Relaxed structures from a DFT study of the reaction CH3* → CH2* + H* on Al-terminated RuAl(100) precovered with 7.4 CH3 per nm²

They can include metastable forms and reference structures, such as a clean host or a free molecule. Learned potentials proposed many of the starting structures, and made any amorphous part.

A slab (Al48C8H24Ru36), relaxed in rev-vdW-DF2 with the first 48 atoms held:
116
Lattice="10.7907 0 0 -4.1503 9.9606 0 0 0 25" pbc="T T F"
Al 0 0 6
Al 4.15 0.83 6
Al 8.3 1.66 6
Al 1.66 2.49 6
Al 5.81 3.32 6
Al -0.83 4.15 6
Al 3.32 4.98 6
Al 7.471 5.81 6
Al 0.83 6.64 6
Al 4.98 7.471 6
Al -1.66 8.3 6
Al 2.49 9.131 6
Ru 2.075 0.415 7.496
Ru 6.225 1.245 7.496
Ru -0.415 2.075 7.496
Ru 3.735 2.905 7.496
Ru 7.886 3.735 7.496
Ru 1.245 4.565 7.496
Ru 5.395 5.395 7.496
Ru -1.245 6.225 7.496
Ru 2.905 7.056 7.496
Ru 7.055 7.886 7.496
Ru 0.415 8.716 7.496
Ru 4.565 9.546 7.496
Al 0 0 8.993
Al 4.15 0.83 8.993
Al 8.3 1.66 8.993
Al 1.66 2.49 8.993
Al 5.81 3.32 8.993
Al -0.83 4.15 8.993
Al 3.32 4.98 8.993
Al 7.471 5.81 8.993
Al 0.83 6.64 8.993
Al 4.98 7.471 8.993
Al -1.66 8.3 8.993
Al 2.49 9.131 8.993
Ru 2.075 0.415 10.489
Ru 6.225 1.245 10.489
Ru -0.415 2.075 10.489
Ru 3.735 2.905 10.489
Ru 7.886 3.735 10.489
Ru 1.245 4.565 10.489
Ru 5.395 5.395 10.489
Ru -1.245 6.225 10.489
Ru 2.905 7.056 10.489
Ru 7.055 7.886 10.489
Ru 0.415 8.716 10.489
Ru 4.565 9.546 10.489
Al 10.779 0.009 11.986
Al 4.13 0.802 12.005
Al 8.282 1.631 11.972
Al 1.676 2.478 11.968
Al 5.822 3.314 11.973
Al -0.841 4.156 11.973
Al 3.305 4.993 11.968
Al 7.489 5.839 11.972
Al 0.851 6.668 12.005
Al 4.992 7.462 11.986
Al -1.643 8.284 12.008
Al 2.473 9.148 12.008
Ru 2.055 0.354 13.531
Ru 6.155 1.252 13.531
Ru -0.42 2.087 13.473
Ru 3.785 2.899 13.493
Ru 7.885 3.735 13.472
Ru 1.195 4.572 13.493
Ru 5.4 5.384 13.473
Ru -1.175 6.219 13.531
Ru 2.926 7.116 13.53
Ru 7.05 7.956 13.536
Ru 4.571 9.475 13.536
Ru 0.414 8.715 13.596
Al 8.277 1.63 14.703
Al 1.679 2.482 14.712
Al 3.301 4.989 14.712
Al 7.494 5.84 14.703
Al 10.75 0.067 15.092
Al 4.074 0.84 15.092
Al 5.857 3.349 15.064
Al -0.877 4.122 15.064
Al 0.908 6.631 15.092
Al 5.021 7.403 15.092
Al -1.655 8.237 15.103
Al 2.484 9.194 15.103
C 3.685 1.198 17.029
C 6.006 3.551 17.045
C -1.027 3.923 17.046
C 1.298 6.27 17.027
C 10.588 0.403 17.057
H 3.233 2.204 17.128
H 1.74 5.26 17.129
C 5.185 7.069 17.057
C -1.718 7.973 17.084
C 2.543 9.456 17.084
H 6.956 0.54 17.326
H 9.598 0.829 17.301
H 9.044 3.128 17.304
H 6.721 4.351 17.302
H 6.177 6.65 17.302
H -1.984 6.929 17.325
H 2.965 0.475 17.435
H 0.547 1.131 17.41
H 4.439 6.336 17.409
H 2.027 6.987 17.431
H 6.367 2.633 17.537
H -0.069 3.655 17.52
H 5.047 3.812 17.519
H -1.381 4.844 17.536
H -0.744 8.169 17.557
H -2.459 8.616 17.575
H 3.286 8.816 17.576
H 1.568 9.256 17.555
H 4.567 1.195 17.683
H 0.417 6.284 17.684
H 5.07 7.972 17.671
H 6.545 9.459 17.671
